Relaxed structures: Ta4CuTe4Se4

One point defect at a time was put into Ta4CuTe4Se4: Te vacancy; Cu interstitial; B interstitial. The perfect cell has 26 atoms. Its lattice was held, and the atoms relaxed.

Ta4CuTe4Se4 (I-4m2), relaxed in r2SCAN:
{"group": "I-4m2", "cell": {"a": 7.677, "c": 10.856}, "sites": [["Cu", "2a", 0, 0, 0], ["Se", "8i", 0, 0.2615, 0.6308], ["Ta", "8i", 0, 0.1989, 0.4007], ["Te", "8i", 0, 0.2671, 0.1336]]}

A neutral Te vacancy in Ta4CuTe4Se4 (I-4m2), 26-atom cell, relaxed in r2SCAN:
25
Lattice="5.4282 0 -5.4282 5.4282 0 5.4282 0 -10.8564 0" pbc="T T T"
Ta 4.513 -6.515 -4.332
Se 4.075 -4.025 -3.98
Te 3.913 -6.895 -1.515
Se 6.824 -9.45 -1.432
Se 1.448 -4.025 -1.353
Te 6.932 -3.992 -1.395
Se 3.995 -1.421 -1.433
Ta 4.335 -9.771 -1.093
Ta 6.511 -1.108 -1.114
Ta 1.096 -6.515 -0.915
Cu 5.218 -5.273 -0.21
Ta 6.482 -9.922 1.054
Ta 4.314 -1.108 1.083
Ta 1.168 -4.296 1.168
Se 3.996 -9.45 1.396
Te 9.315 -9.337 1.406
Se 6.821 -1.498 1.393
Te 1.414 -1.416 1.414
Se 1.522 -6.823 1.522
Te 4.033 -3.992 1.504
Te 6.834 -9.337 3.887
Se 4.042 -6.871 4.042
Te 3.979 -1.468 3.979
Ta 4.371 -4.384 4.371
Cu 5.392 -10.781 5.392

A neutral Te vacancy in Ta4CuTe4Se4 (I-4m2), 26-atom cell, relaxed in PBEsol:
25
Lattice="5.3622 0 -5.3622 5.3622 0 5.3622 0 -10.7236 0" pbc="T T T"
Ta 4.428 -6.438 -4.276
Se 3.996 -3.96 -3.905
Te 3.865 -6.823 -1.497
Se 6.775 -9.315 -1.426
Se 1.457 -3.96 -1.366
Te 6.855 -3.936 -1.388
Se 3.927 -1.429 -1.436
Ta 4.294 -9.663 -1.069
Ta 6.429 -1.093 -1.108
Ta 1.086 -6.438 -0.934
Cu 5.167 -5.219 -0.195
Ta 6.414 -9.773 1.052
Ta 1.14 -4.237 1.14
Ta 4.254 -1.093 1.067
Se 3.936 -9.315 1.413
Te 9.208 -9.226 1.404
Se 6.755 -1.479 1.393
Te 1.394 -1.393 1.394
Se 1.504 -6.753 1.504
Te 3.974 -3.936 1.493
Te 6.766 -9.226 3.846
Te 3.926 -1.457 3.926
Se 3.975 -6.818 3.975
Ta 4.327 -4.334 4.327
Cu 5.321 -10.647 5.321

A neutral Cu interstitial in Ta4CuTe4Se4 (I-4m2), 26-atom cell, relaxed in r2SCAN:
27
Lattice="5.4282 0 -5.4282 5.4282 0 5.4282 0 -10.8564 0" pbc="T T T"
Ta 4.397 -6.53 -4.391
Se 4.077 -4.035 -4.048
Cu 5.482 -0.054 -3.04
Te 1.491 -9.446 -1.486
Te 4.033 -6.909 -1.482
Se 1.475 -4.082 -1.469
Te 6.931 -4.056 -1.482
Se 6.876 -9.496 -1.42
Se 4.088 -1.469 -1.42
Ta 1.137 -6.567 -1.115
Ta 4.313 -9.736 -1.031
Ta 6.651 -1.229 -1.031
Cu 5.482 -5.482 -0.018
Ta 1.139 -4.435 1.037
Ta 6.513 -9.847 1.067
Ta 4.451 -1.118 1.067
Te 9.364 -9.375 1.223
Te 1.6 -1.589 1.223
Se 1.459 -6.929 1.38
Te 6.921 -6.935 1.422
Te 4.043 -4.029 1.422
Se 4.029 -9.497 1.455
Se 6.935 -1.468 1.455
Te 4.045 -1.519 3.942
Se 4.06 -6.883 3.959
Ta 4.399 -4.397 4.313
Cu 5.482 -0.054 5.349

A neutral Cu interstitial in Ta4CuTe4Se4 (I-4m2), 26-atom cell, relaxed in PBEsol:
27
Lattice="5.3622 0 -5.3622 5.3622 0 5.3622 0 -10.7236 0" pbc="T T T"
Ta 4.337 -6.449 -4.331
Se 4.014 -3.963 -3.973
Cu 5.415 -0.053 -3.011
Te 3.974 -6.822 -1.469
Se 1.48 -4.012 -1.468
Te 6.856 -4.009 -1.469
Se 6.813 -9.358 -1.423
Se 4.018 -1.472 -1.423
Ta 1.12 -6.486 -1.097
Ta 4.261 -9.619 -1.02
Ta 6.569 -1.212 -1.02
Cu 5.415 -5.415 -0.025
Ta 1.132 -4.381 1.031
Ta 6.433 -9.719 1.054
Ta 4.397 -1.111 1.054
Te 9.236 -9.249 1.204
Te 1.595 -1.582 1.204
Se 1.455 -6.868 1.389
Te 6.836 -6.849 1.411
Te 3.995 -3.981 1.411
Se 3.957 -9.367 1.459
Se 6.874 -1.463 1.459
Te 6.833 -9.323 3.887
Se 3.988 -6.819 3.894
Te 3.997 -1.508 3.887
Ta 4.348 -4.344 4.265
Cu 5.415 -0.053 5.279

A neutral B interstitial in Ta4CuTe4Se4 (I-4m2), 26-atom cell, relaxed in r2SCAN:
27
Lattice="5.4282 0 -5.4282 5.4282 0 5.4282 0 -10.8564 0" pbc="T T T"
Ta 4.37 -6.441 -4.37
Te 4.088 -9.419 -4.088
Se 4.01 -3.963 -4.01
Te 3.946 -6.862 -1.483
Se 3.959 -1.38 -1.47
Se 1.419 -3.963 -1.419
Te 6.865 -3.87 -1.437
Te 1.34 -9.419 -1.34
Se 6.759 -9.277 -1.331
Ta 4.273 -9.759 -1.155
Ta 1.058 -6.441 -1.058
Ta 6.425 -0.947 -0.996
B 0 -10.746 0
Cu 5.428 -5.413 0
Cu 0 -2.221 0
Ta 4.432 -0.947 0.996
Ta 1.145 -4.324 1.145
Ta 6.584 -9.759 1.155
Se 4.098 -9.277 1.331
Se 1.432 -6.802 1.432
Te 3.991 -3.87 1.437
Te 6.911 -6.862 1.483
Se 6.898 -1.38 1.47
Te 1.501 -1.047 1.501
Te 3.928 -1.047 3.928
Se 3.997 -6.802 3.997
Ta 4.283 -4.324 4.283

A neutral B interstitial in Ta4CuTe4Se4 (I-4m2), 26-atom cell, relaxed in PBEsol:
27
Lattice="5.3622 0 -5.3622 5.3622 0 5.3622 0 -10.7236 0" pbc="T T T"
Ta 4.318 -6.369 -4.318
Te 4.031 -9.302 -4.031
Se 3.941 -3.896 -3.941
Te 3.897 -6.779 -1.465
Se 3.903 -1.376 -1.46
Se 1.421 -3.896 -1.421
Te 6.78 -3.819 -1.418
Te 1.331 -9.302 -1.331
Se 6.71 -9.158 -1.348
Ta 4.231 -9.623 -1.132
Ta 1.045 -6.369 -1.045
Ta 6.366 -0.954 -1.004
B 0 -10.624 0
Cu 5.362 -5.343 0
Cu 0 -2.166 0
Ta 4.359 -0.954 1.004
Ta 6.494 -9.623 1.132
Ta 1.129 -4.264 1.129
Se 4.014 -9.158 1.348
Se 1.437 -6.737 1.437
Te 3.945 -3.819 1.418
Te 6.827 -6.779 1.465
Se 6.822 -1.376 1.46
Te 1.503 -1.041 1.503
Se 3.925 -6.737 3.925
Te 3.859 -1.041 3.859
Ta 4.233 -4.264 4.233
